Relaxed structures: amorphous SiO2/HfO2 with an oxide layer of 75% Yb and 25% P

Each slab has the added oxide between SiO2 below and HfO2 above. Learned potentials melted, quenched and relaxed it. DFT then relaxed only its middle, for up to 12 steps.

A slab (Hf24O110P2Si24Yb6), relaxed in r2SCAN:
166
Lattice="10.5 0 0 0 10.5 0 0 0 29" pbc="T T F"
O 7.79 6.24 5.049
O 10.41 6.859 5.039
O 4.939 6.402 5.1
O 6.233 4.165 5.274
O 9.533 4.225 5.379
O 2.525 7.428 5.423
O 0.733 9.463 5.41
O 2.498 0.951 5.589
Si 6.339 5.727 5.604
Si 9.263 5.832 5.631
O 10.414 1.648 5.695
O 7.831 2.153 5.67
O 5.089 1.95 5.833
Si 0.988 7.881 5.759
Si 1.001 0.464 6.037
Si 6.422 2.822 6.141
Si 9.294 2.764 6.105
Si 3.802 6.824 6.216
Si 3.625 1.691 6.5
O 2.949 3.075 6.987
O 3.467 5.588 7.249
O 6.349 5.993 7.21
O 4.55 7.909 7.181
O 9.305 6.053 7.255
O 0.857 7.606 7.362
O 0.977 0.293 7.642
O 1.061 4.887 7.598
O 3.947 0.714 7.734
O 9.174 3.035 7.728
O 6.599 3.22 7.728
O 7.126 8.416 7.685
Si 2.572 4.368 7.861
Si 5.906 7.375 7.916
Si 0.24 6.236 7.991
O 9.079 9.995 8.374
O 6.504 0.295 8.479
Si 7.905 3.385 8.705
Si 7.565 9.588 8.704
Si 4.962 0.47 8.959
Si 0.084 10.404 8.968
O 2.719 4.259 9.458
O 7.89 4.789 9.55
O 5.667 6.998 9.453
O 0.389 6.496 9.586
O 4.461 9.603 9.609
O 0.589 9.07 9.743
O 7.716 2.306 9.897
O 0.231 1.021 10.104
O 5.098 1.669 10.076
O 7.343 8.883 10.225
O 2.756 7.685 10.288
Si 1.129 7.719 10.406
Si 6.324 7.699 10.753
Si 6.425 2.152 10.879
Si 2.059 4.203 10.936
Si 3.736 8.867 10.867
O 0.424 4.177 10.985
Si 7.375 4.881 11.091
O 6.074 3.808 11.329
O 7.068 6.417 11.504
O 2.612 2.81 11.572
O 5.062 8.219 11.642
O 2.853 9.917 11.668
Yb 1.542 1.03 11.777
O 2.674 5.249 12.015
O 0.726 7.571 11.975
O 6.971 1.333 12.118
O 8.466 4.19 12.092
Si 10.062 3.884 12.319
Yb 4.227 3.967 12.746
O 10.215 2.326 12.755
O 4.558 1.821 12.962
Yb 8.446 1.511 13.49
O 10.431 4.867 13.551
Hf 0.658 6.651 13.707
O 2.318 0.975 13.893
O 5.198 5.439 13.909
P 3.699 1.485 14.14
O 9.745 7.776 14.562
O 8.974 10.405 14.77
O 3.647 2.844 14.935
O 4.905 7.799 14.881
O 4.471 0.506 15.098
P 5.189 6.322 15.135
O 1.821 6.492 15.227
O 7.793 2.34 15.343
Si 9.793 9.14 15.38
O 0.849 9.625 15.503
O 6.623 6.222 15.776
O 6.87 9.129 16.022
O 4.279 5.757 16.208
Hf 4.922 9.383 16.201
Yb 7.601 4.202 16.345
Yb 7.814 0.579 16.564
O 3.061 8.53 16.603
Si 1.888 9.639 16.721
O 9.143 9.016 16.934
Yb 4.069 2.43 17.006
O 8.63 5.958 17.023
Hf 2.475 6.218 17.078
O 2.687 0.517 17.197
Hf 7.415 7.53 17.273
O 5.72 0.654 17.453
O 5.883 3.596 17.494
O 2.649 4.142 17.607
O 9.102 3.677 17.921
O 0.715 6.298 17.995
O 5.628 8.545 18.047
O 1.053 9.444 18.092
O 9.072 0.83 18.363
Hf 9.577 5.688 18.761
O 6.183 6.16 18.801
O 3.355 6.968 18.788
O 8.696 7.559 18.976
Hf 9.527 9.438 19.007
O 3.602 1.988 19.151
Hf 2.176 0.379 19.279
O 0.945 2.001 19.328
Hf 6.009 4.119 19.396
Hf 5.898 0.514 19.453
O 7.019 2.167 19.535
Hf 9.23 2.584 19.498
Hf 2.266 3.597 19.466
Hf 4.949 7.517 19.559
O 0.382 4.43 19.949
O 4.102 9.939 19.939
O 7.473 9.909 19.894
O 4.109 4.528 20.029
O 7.885 4.562 20.004
O 0.489 10.084 20.153
O 2.304 3.23 21.617
O 5.802 3.228 21.617
O 9.303 3.229 21.618
O 2.301 8.479 21.618
O 5.803 8.479 21.62
O 9.303 8.479 21.62
O 2.304 0.504 21.813
O 5.806 0.503 21.813
O 9.303 0.503 21.817
O 2.307 5.754 21.81
O 5.803 5.754 21.814
O 9.304 5.752 21.817
Hf 0.555 4.64 22.101
Hf 4.054 4.64 22.102
Hf 7.552 4.641 22.102
Hf 0.554 9.89 22.105
Hf 4.054 9.891 22.102
Hf 7.553 9.89 22.107
Hf 2.305 1.976 23.2
Hf 5.804 1.975 23.2
Hf 9.304 1.975 23.202
Hf 2.305 7.224 23.2
Hf 5.803 7.225 23.203
Hf 9.305 7.225 23.203
O 0.554 0.827 23.627
O 4.055 0.828 23.627
O 7.553 0.828 23.631
O 0.554 3.266 23.571
O 4.054 3.268 23.573
O 7.55 3.267 23.573
O 0.557 6.075 23.626
O 4.055 6.077 23.629
O 7.552 6.078 23.627
O 0.554 8.515 23.575
O 4.05 8.518 23.572
O 7.553 8.517 23.578

A slab (Hf24O110P2Si24Yb6), relaxed in r2SCAN:
166
Lattice="10.5 0 0 0 10.5 0 0 0 29" pbc="T T F"
O 7.074 5.351 5.086
O 8.519 3.264 5.157
O 4.987 6.878 5.246
O 9.658 9.838 5.278
O 0.181 1.954 5.426
O 0.359 4.674 5.438
O 10.15 7.222 5.449
O 5.812 2.971 5.525
O 2.232 6.563 5.516
O 7.643 7.976 5.527
O 3.707 4.437 5.561
Si 6.57 6.749 5.737
Si 9.993 3.36 5.849
Si 7.146 3.866 5.755
Si 3.713 6.039 5.909
Si 0.732 6.16 6.018
Si 9.18 8.419 5.954
Si 0.029 0.477 6.077
O 3.584 1.677 6.169
Si 4.358 3.107 6.258
O 1.559 10.446 6.286
Si 2.772 0.63 7.128
O 6.54 6.491 7.325
O 7.267 3.893 7.38
O 9.779 0.637 7.522
O 9.819 3.483 7.46
O 3.912 6.239 7.513
O 0.684 6.24 7.648
O 9.44 8.628 7.573
O 3.672 9.899 7.729
O 4.418 3.445 7.829
Si 8.556 4.02 8.334
Si 5.299 6.483 8.337
O 2.139 1.494 8.356
Si 9.726 9.904 8.598
O 8.817 5.601 8.657
O 5.157 7.997 8.895
Si 10.368 6.025 9.059
Si 3.927 9.029 9.095
O 0.658 9.757 9.299
Si 4.322 3.949 9.352
O 5.151 5.368 9.471
O 8.399 2.965 9.59
O 2.698 3.772 9.607
O 8.821 0.198 9.719
Si 1.895 2.32 9.69
O 2.619 8.224 9.67
O 0.309 2.18 9.909
O 0.007 7.401 9.896
Si 9.279 1.734 10.237
O 0.31 4.899 10.158
Si 1.125 8.529 10.245
O 4.439 9.957 10.345
O 5.101 3.186 10.542
O 2.623 1.635 10.982
Si 0.557 4.872 11.792
O 4.46 7.731 11.841
O 1.017 8.955 11.807
Si 4.737 9.347 11.798
O 9.253 1.524 11.852
Si 5.397 3.646 12.097
O 1.459 3.571 12.25
O 1.39 6.175 12.183
Si 2.642 2.504 12.352
O 5.23 5.262 12.379
O 6.161 9.719 12.402
O 6.797 3.161 12.593
O 9.68 4.728 12.658
O 3.481 9.784 12.817
O 4.079 2.997 12.855
Si 5.097 6.726 12.983
Yb 10.139 10.385 13.005
O 8.612 9.025 13.287
O 2.208 1.351 13.444
Yb 2.032 7.673 13.353
O 6.494 7.388 13.462
Yb 8.606 2.811 13.551
Si 7.042 8.959 13.624
P 2.873 0.079 14.016
O 3.964 6.867 14.182
O 1.637 9.78 14.445
Yb 9.425 6.001 14.461
O 9.96 1.255 14.557
O 0.719 7.018 14.868
O 3.934 0.293 15.023
O 6.587 9.737 14.955
O 7.237 2.117 15.163
O 8.924 4.137 15.274
O 8.086 7.123 15.57
Hf 5.863 0.829 15.936
O 2.096 2.6 15.874
O 3.687 4.593 15.895
Yb 0.62 1.066 16.32
Hf 3.839 6.585 16.251
O 4.573 2.362 16.402
P 3.318 3.236 16.525
O 2.93 8.438 16.586
Hf 8.1 3.038 16.737
Yb 0.821 7.633 16.899
O 5.503 6.872 17.13
O 10.319 9.626 17.086
Hf 7.51 6.61 17.276
O 6.994 1.493 17.508
O 9.614 5.939 17.51
O 9.72 2.11 17.593
O 6.98 4.544 17.564
O 2.328 6.175 17.55
O 5.443 10.185 17.654
O 2.431 0.648 18.038
O 3.003 3.44 18.026
Hf 3.655 9.54 18.174
O 8.241 7.833 18.719
Hf 9.564 9.416 18.892
O 0.359 7.92 19.113
Hf 6.252 0.949 19.303
O 3.441 8.002 19.323
Hf 2.921 1.967 19.449
O 5.022 2.579 19.407
Hf 6.299 4.153 19.464
Hf 2.789 6.197 19.486
Hf 9.693 6.293 19.452
O 7.717 2.684 19.632
Hf 9.824 2.014 19.666
O 0.3 0.204 19.799
O 1.086 2.729 19.813
O 8.027 0.032 19.861
O 4.314 0.192 19.918
O 4.481 5.194 19.923
O 7.933 5.323 19.967
O 0.929 5.433 19.991
O 2.65 1.356 21.593
O 6.155 1.352 21.592
O 9.652 1.355 21.596
O 2.649 6.606 21.594
O 6.154 6.603 21.59
O 9.655 6.604 21.59
O 2.653 4.077 21.789
O 6.153 4.075 21.783
O 9.654 4.076 21.791
O 2.652 9.328 21.791
O 6.154 9.325 21.786
O 9.652 9.327 21.786
Hf 0.903 5.192 22.078
Hf 4.403 5.191 22.074
Hf 7.903 5.19 22.072
Hf 0.901 10.442 22.078
Hf 4.403 10.44 22.075
Hf 7.903 10.442 22.077
Hf 2.653 2.604 23.178
Hf 6.153 2.605 23.175
Hf 9.652 2.604 23.182
Hf 2.652 7.855 23.18
Hf 6.153 7.853 23.175
Hf 9.652 7.853 23.176
O 4.402 1.308 23.547
O 4.405 6.557 23.548
O 7.904 6.559 23.546
O 0.902 1.31 23.553
O 7.903 1.31 23.552
O 4.404 3.75 23.601
O 0.903 3.752 23.605
O 7.899 3.752 23.603
O 0.9 6.559 23.553
O 0.9 9.002 23.604
O 4.403 8.999 23.602
O 7.901 9.001 23.603

A slab (Hf24O110P2Si24Yb6), relaxed in r2SCAN:
166
Lattice="10.5 0 0 0 10.5 0 0 0 29" pbc="T T F"
O 1.726 0.815 5.096
O 8.563 4.352 5.15
O 8.873 7.211 5.229
O 9.904 9.843 5.217
O 4.494 1.259 5.295
O 7.326 1.817 5.42
O 9.898 2.016 5.454
O 2.766 3.223 5.477
O 5.592 3.574 5.701
Si 0.227 0.651 5.758
Si 2.967 1.622 5.788
Si 8.563 2.838 5.835
Si 8.208 5.837 5.806
O 6.58 5.995 5.758
Si 5.797 2.002 5.963
O 1.761 5.754 5.982
Si 9.53 8.482 6.045
Si 2.728 4.519 6.431
Si 5.654 4.928 6.566
O 0.451 7.987 6.599
O 4.114 5.325 6.692
Si 1.43 6.865 7.133
O 8.553 8.902 7.258
O 0.432 0.506 7.374
O 2.876 1.287 7.382
O 8.455 3.114 7.449
O 8.64 5.703 7.376
O 5.712 1.647 7.534
O 2.188 3.916 7.846
O 2.737 7.598 7.763
O 6.353 4.644 8.013
Si 7.969 4.474 8.223
O 4.316 9.808 8.176
Si 1.719 0.686 8.357
O 0.811 6.047 8.385
Si 5.42 0.449 8.58
Si 3.177 8.805 8.709
O 6.681 10.021 8.676
Si 8.082 9.222 8.755
O 1.911 9.733 9.018
Si 1.717 4.879 9.087
O 9.154 10.134 9.54
O 1.717 1.676 9.61
O 7.772 7.85 9.602
O 3.035 5.563 9.71
O 8.304 4.392 9.768
O 5.476 6.486 9.951
O 5.14 1.06 10.08
O 3.602 8.202 10.162
O 0.942 4.09 10.256
O 9.851 2.048 10.5
Si 3.972 6.595 10.48
Si 0.873 2.512 10.704
Si 6.725 7.257 10.714
Si 9.123 0.632 10.838
O 7.576 0.991 11.122
Si 6.143 1.701 11.33
O 6.393 3.32 11.271
Si 7.669 4.394 11.285
O 7.365 6 11.528
O 6.092 8.437 11.603
Yb 4.541 9.715 11.903
O 9.925 10.475 12.03
O 1.573 2.302 12.138
O 3.722 6.46 12.063
O 8.733 4.046 12.414
O 1.044 7.002 12.49
O 5.38 1.023 12.564
O 2.799 8.854 12.813
Si 2.611 7.204 13.018
Yb 0.444 9.091 13.091
Yb 10.152 5.406 13.182
Si 1.686 2.703 13.744
O 9.065 8.305 13.735
O 0.795 4.002 13.991
O 3.238 3.068 14.09
O 7.577 6.502 14.485
O 2.742 6.743 14.516
O 1.217 1.419 14.621
O 5.78 3.593 14.875
P 8.751 7.38 14.901
O 10.026 6.467 15.066
O 0.722 9.188 15.196
Si 4.249 3.24 15.342
Yb 7.501 2.562 15.662
Yb 6.084 5.723 15.748
Hf 0.508 0.353 16.14
O 8.13 4.399 16.127
Yb 1.438 7.237 16.123
O 5.404 7.774 16.224
O 9.198 1.405 16.302
O 4.206 1.913 16.264
O 3.982 4.603 16.263
O 8.517 8.021 16.262
O 3.106 8.112 17.116
P 4.538 8.469 17.245
O 4.76 9.994 17.417
O 1.89 0.097 17.568
O 1.547 5.758 17.672
O 6.736 5.899 17.749
O 7.141 2.563 17.808
O 9.925 10.052 17.807
O 1.982 2.761 17.871
O 0.505 8.011 17.908
Hf 3.512 1.242 18.031
Hf 3.046 4.551 18.101
Hf 8.334 4.59 18.078
O 7.538 9.907 18.13
Hf 8.915 8.26 18.294
Hf 8.748 1.131 18.368
O 9.624 3.149 18.643
O 4.357 3.069 18.698
O 9.367 6.151 18.679
O 5.076 8.086 18.714
O 4.237 5.63 19.232
Hf 0.805 6.618 19.411
Hf 0.913 9.729 19.374
Hf 6.109 9.78 19.435
O 4.917 0.874 19.531
Hf 0.873 2.65 19.545
Hf 5.963 6.343 19.518
Hf 6.031 2.632 19.553
O 10.201 0.966 19.746
O 2.223 1.058 19.933
O 1.773 4.549 19.926
O 7.115 4.49 19.877
O 7.27 8.016 19.923
O 7.39 1.097 19.997
O 2.102 8.105 19.987
O 9.961 8.359 19.988
O 0.916 2.817 21.603
O 6.166 2.818 21.609
O 0.914 6.319 21.605
O 6.163 6.32 21.61
O 0.913 9.817 21.604
O 6.162 9.819 21.61
O 3.444 2.818 21.803
O 8.693 2.819 21.807
O 3.442 6.318 21.804
O 8.691 6.321 21.808
O 3.441 9.819 21.804
O 8.69 9.819 21.807
Hf 2.33 1.069 22.087
Hf 7.58 1.07 22.095
Hf 2.332 4.567 22.088
Hf 7.581 4.569 22.093
Hf 2.329 8.068 22.088
Hf 7.578 8.07 22.097
Hf 4.916 2.817 23.194
Hf 10.168 2.818 23.191
Hf 4.914 6.317 23.194
Hf 10.167 6.319 23.191
Hf 4.913 9.818 23.194
Hf 10.167 9.818 23.191
O 0.962 1.069 23.559
O 3.769 1.069 23.617
O 6.21 1.068 23.567
O 9.021 1.069 23.62
O 0.962 4.566 23.559
O 3.77 4.568 23.618
O 6.211 4.568 23.564
O 9.023 4.571 23.619
O 0.962 8.069 23.562
O 3.769 8.068 23.616
O 6.21 8.068 23.569
O 9.022 8.07 23.62

A slab (Hf24O110P2Si24Yb6), relaxed in r2SCAN:
166
Lattice="10.5 0 0 0 10.5 0 0 0 29" pbc="T T F"
O 9.453 1.031 5.191
O 2.692 1.472 5.203
O 0.976 9.902 5.183
O 3.265 4.152 5.425
O 4.354 6.725 5.449
O 9.105 8.671 5.389
O 3.424 9.337 5.376
O 8.498 3.562 5.572
Si 9.963 10.041 5.702
O 0.69 3.065 5.821
Si 2.359 10.477 5.798
O 5.934 4.643 5.86
O 8.193 6.123 5.916
Si 9.647 2.476 5.985
Si 2.338 2.895 5.953
Si 4.397 5.188 6.064
Si 4.208 8.184 6.196
Si 7.524 4.675 6.3
Si 8.807 7.499 6.522
O 5.645 8.907 6.474
O 9.979 10.101 7.324
O 2.252 0.192 7.43
O 10.143 7.243 7.386
O 9.347 2.107 7.549
O 2.799 2.696 7.51
O 3.351 7.867 7.549
O 3.961 5.355 7.632
O 7.769 8.031 7.629
O 7.481 0.161 7.676
Si 6.704 9.219 7.659
O 7.533 4.379 7.887
Si 9.003 0.622 8.106
Si 2.952 1.328 8.374
Si 3.072 6.487 8.384
O 1.5 6.109 8.517
O 4.458 0.77 8.638
Si 0.031 6.748 8.861
O 9.48 5.582 9.342
O 6.016 9.166 9.258
Si 7.957 4.983 9.36
O 9.323 0.194 9.612
O 10.396 8.153 9.639
O 6.993 6.312 9.703
Si 5.41 0.291 9.859
O 2.321 1.327 9.862
O 3.52 6.927 9.902
O 6.61 1.286 10.194
O 7.754 3.742 10.37
Si 6.823 7.764 10.396
O 2.253 9.258 10.528
Si 9.601 9.3 10.463
O 8.107 8.629 10.636
Si 2.714 0.237 11.036
Si 2.618 7.739 11.03
O 4.406 0.06 11.097
Si 7.438 2.359 11.22
O 1.319 6.81 11.259
O 5.921 7.685 11.674
O 8.657 1.621 11.887
O 10.169 9.647 11.884
O 6.37 2.768 12.383
O 3.505 8.064 12.362
O 2.311 0.783 12.476
O 0.924 4.574 12.557
Si 0.625 6.155 12.623
O 9.505 6.542 12.76
Si 4.959 7.634 13.005
Yb 9.06 0.131 13.346
Yb 1.665 2.945 13.558
O 4.925 6.173 13.65
O 1.436 6.998 13.732
Si 6.103 2.032 13.824
O 4.501 1.757 13.913
O 7.057 0.758 14.142
Si 8.734 7.105 14.123
O 8.195 8.646 14.092
O 5.282 8.805 14.055
Yb 3.676 10.297 14.076
O 10.435 1.674 14.31
O 7.55 6.074 14.663
O 6.217 3.188 15.006
O 3.445 4.136 14.965
Hf 5.864 5.137 15.049
O 0.365 9.883 14.958
O 2.178 1.265 15.165
O 1.037 4.078 15.312
O 9.87 6.968 15.268
P 0.701 0.83 15.362
Hf 1.263 7.855 15.478
O 2.802 9.109 15.673
Yb 6.735 9.512 15.811
O 4.816 0.258 15.944
P 2.293 4.666 15.909
O 2.275 6.162 16.158
Yb 4.263 2.346 16.28
O 0.267 1.113 16.793
O 5.404 5.019 16.928
O 7.854 8.073 17.107
O 7.558 0.343 17.265
O 2.663 4.017 17.267
Yb 9.305 6.471 17.264
O 0.435 7.974 17.287
Hf 3.673 9.866 17.378
O 5.276 8.682 17.739
O 2.814 1.241 17.764
O 5.363 1.891 18.142
O 7.809 5.135 18.195
O 0.056 4.905 18.483
O 2.713 8.451 18.454
Hf 0.326 1.246 18.797
Hf 7.196 1.415 18.807
Hf 5.688 5.026 18.901
Hf 8.009 8.764 18.933
O 9.151 2.364 18.953
O 9.639 10.014 18.957
O 3.962 6.183 19.082
Hf 2.322 4.896 19.16
Hf 0.737 8.422 19.153
O 9.381 7.37 19.269
O 4.106 3.715 19.444
Hf 3.687 1.699 19.476
Hf 8.97 4.326 19.473
Hf 4.486 8.14 19.501
O 4.203 10.256 19.503
O 1.54 2.904 19.697
O 6.334 6.926 19.73
O 6.851 3.394 19.771
O 1.454 6.642 19.848
O 6.84 10.226 19.808
O 1.408 10.362 19.786
O 2.803 1.474 21.375
O 8.053 1.474 21.376
O 2.802 4.968 21.372
O 8.052 4.97 21.377
O 2.801 8.473 21.37
O 8.05 8.471 21.375
O 0.275 1.477 21.571
O 5.524 1.469 21.564
O 0.273 4.972 21.568
O 5.524 4.966 21.569
O 0.273 8.473 21.57
O 5.523 8.467 21.567
Hf 1.392 3.224 21.859
Hf 6.642 3.218 21.857
Hf 1.387 6.722 21.854
Hf 6.638 6.718 21.858
Hf 1.389 10.224 21.857
Hf 6.64 10.219 21.857
Hf 4.057 1.468 22.958
Hf 9.305 1.473 22.962
Hf 4.053 4.966 22.958
Hf 9.305 4.97 22.961
Hf 4.051 8.467 22.955
Hf 9.302 8.471 22.96
O 2.761 3.222 23.334
O 8.011 3.222 23.334
O 2.757 6.723 23.326
O 8.007 6.724 23.333
O 2.759 10.219 23.329
O 8.008 10.222 23.332
O 5.204 3.215 23.383
O 10.453 3.224 23.387
O 5.198 6.716 23.382
O 10.449 6.72 23.383
O 5.201 10.218 23.379
O 10.45 10.223 23.382

A slab (Hf24O110P2Si24Yb6), relaxed in r2SCAN:
166
Lattice="10.5 0 0 0 10.5 0 0 0 30" pbc="T T F"
O 9.097 1.572 5.495
O 8.231 4.339 5.583
O 7.171 6.848 5.585
O 8.261 9.441 5.64
O 0.413 10.182 5.884
Si 9.341 0.075 6.146
O 3.192 10.084 6.236
Si 8.939 3.014 6.287
O 5.529 4.785 6.255
Si 7.1 5.345 6.265
Si 7.196 8.347 6.273
O 5.653 8.899 6.29
O 5.599 0.946 6.469
O 2.897 3.779 6.708
O 10.487 3.394 6.797
Si 4.717 10.113 6.856
Si 1.708 10.411 6.868
O 1.726 1.472 7.306
O 7.702 2.66 7.31
Si 4.393 4.19 7.314
Si 1.526 3.075 7.372
Si 6.295 1.896 7.607
O 9.164 0.213 7.763
O 7.541 5.536 7.825
O 7.702 8.119 7.802
O 5.116 2.912 8.009
O 1.435 9.415 8.124
O 4.138 5.215 8.546
O 4.487 10.1 8.465
O 6.744 0.899 8.799
Si 7.386 6.855 8.769
O 1.603 3.578 8.905
Si 8.28 0.438 9.084
O 5.848 6.997 9.267
O 9.078 1.713 9.671
Si 1.498 9.171 9.738
Si 4.874 5.83 9.837
O 1.368 7.604 10.024
Si 4.333 10.16 10.037
O 8.257 6.84 10.14
O 8.081 9.828 10.241
O 2.938 9.476 10.398
O 4.186 1.197 10.5
Si 1.582 3.843 10.488
O 5.734 4.631 10.546
O 0.436 10.031 10.636
O 3.783 6.526 10.783
O 5.495 9.374 10.805
O 1.439 5.348 10.938
Si 9.341 2.465 11.052
O 0.24 3.21 11.053
Si 2.205 6.746 11.138
O 2.925 3.308 11.239
O 8.169 3.547 11.231
Si 6.948 9.714 11.408
Si 3.333 1.822 11.723
Si 6.815 4.29 11.715
Si 8.153 6.964 11.791
Si 0.501 0.376 12.036
O 1.931 1.114 12.05
O 6.737 0.627 12.196
O 9.654 1.297 12.161
O 7.174 5.75 12.318
O 7.396 8.387 12.258
O 9.564 6.834 12.479
O 2.047 7.173 12.663
O 6.242 3.265 12.827
O 4.297 1.644 13.02
Si 5.94 1.688 13.186
O 0.49 10.006 13.386
Yb 0.516 6.43 13.824
O 0.209 4.449 14.643
O 6.364 1.319 14.658
O 0.761 2.002 14.903
Si 0.317 9.756 14.941
O 7.593 6.698 14.983
O 0.094 8.141 15.027
O 3.994 7.846 15.145
Hf 5.963 7.776 15.304
P 10.437 3.19 15.413
O 8.924 2.988 15.632
O 9.516 10.284 15.747
O 1.696 10.013 15.87
O 7.001 9.225 16.058
Yb 7.619 1.02 16.245
Yb 8.821 8.075 16.203
Yb 7.61 4.949 16.358
Yb 2.087 1.504 16.592
O 1.567 6.685 16.569
Hf 2.769 8.241 16.581
O 5.923 6.545 16.836
O 0.544 3.241 16.891
O 9.357 6.071 16.949
O 6.593 2.902 17
O 4.286 9.852 17.169
O 3.602 2 18.04
Hf 0.41 6.549 18.166
O 8.852 0.712 18.257
O 3.673 7.534 18.253
O 6.043 0.713 18.407
O 9.396 8.29 18.426
O 1.402 8.559 18.412
P 5.116 9.956 18.44
O 1.153 1.27 18.533
Hf 5.378 2.994 18.527
O 4.39 4.746 18.541
O 6.938 4.912 18.471
O 1.631 4.852 18.638
O 5.979 8.676 18.708
Hf 5.416 6.483 18.782
Hf 0.27 3.371 18.928
Hf 10.488 10.043 18.946
O 9.741 5.157 19.327
O 4.066 10.1 19.621
Hf 2.794 1.385 19.948
Hf 7.915 1.145 19.994
O 9.159 2.839 19.988
Hf 2.731 8.174 20.005
Yb 7.855 8.474 20.022
Hf 8.004 4.612 20.074
Hf 3.019 4.793 20.08
O 6.673 2.927 20.273
O 3.999 2.958 20.336
O 4.073 6.532 20.422
O 6.909 6.517 20.403
O 1.422 6.703 20.406
O 1.485 3.021 20.476
O 1.58 10.062 20.475
O 9.318 10.125 20.481
O 6.732 10.146 20.623
O 2.646 1.302 22.143
O 7.898 1.309 22.149
O 2.648 4.806 22.144
O 7.898 4.799 22.149
O 2.648 8.303 22.148
O 7.897 8.304 22.148
O 0.119 1.303 22.338
O 5.37 1.305 22.338
O 0.12 4.805 22.34
O 5.37 4.803 22.342
O 0.119 8.304 22.342
O 5.371 8.303 22.343
Hf 1.235 3.054 22.624
Hf 6.488 3.054 22.635
Hf 1.236 6.555 22.63
Hf 6.485 6.553 22.632
Hf 1.235 10.054 22.628
Hf 6.485 10.055 22.63
Hf 3.898 1.302 23.728
Hf 9.151 1.303 23.733
Hf 3.898 4.802 23.73
Hf 9.151 4.803 23.733
Hf 3.899 8.302 23.732
Hf 9.15 8.303 23.732
O 2.604 3.054 24.098
O 7.855 3.057 24.112
O 2.604 6.554 24.105
O 7.855 6.555 24.105
O 2.605 10.058 24.103
O 7.855 10.057 24.103
O 5.046 3.051 24.157
O 10.299 3.052 24.153
O 5.046 6.552 24.156
O 10.297 6.553 24.156
O 5.045 10.053 24.154
O 10.297 10.054 24.156
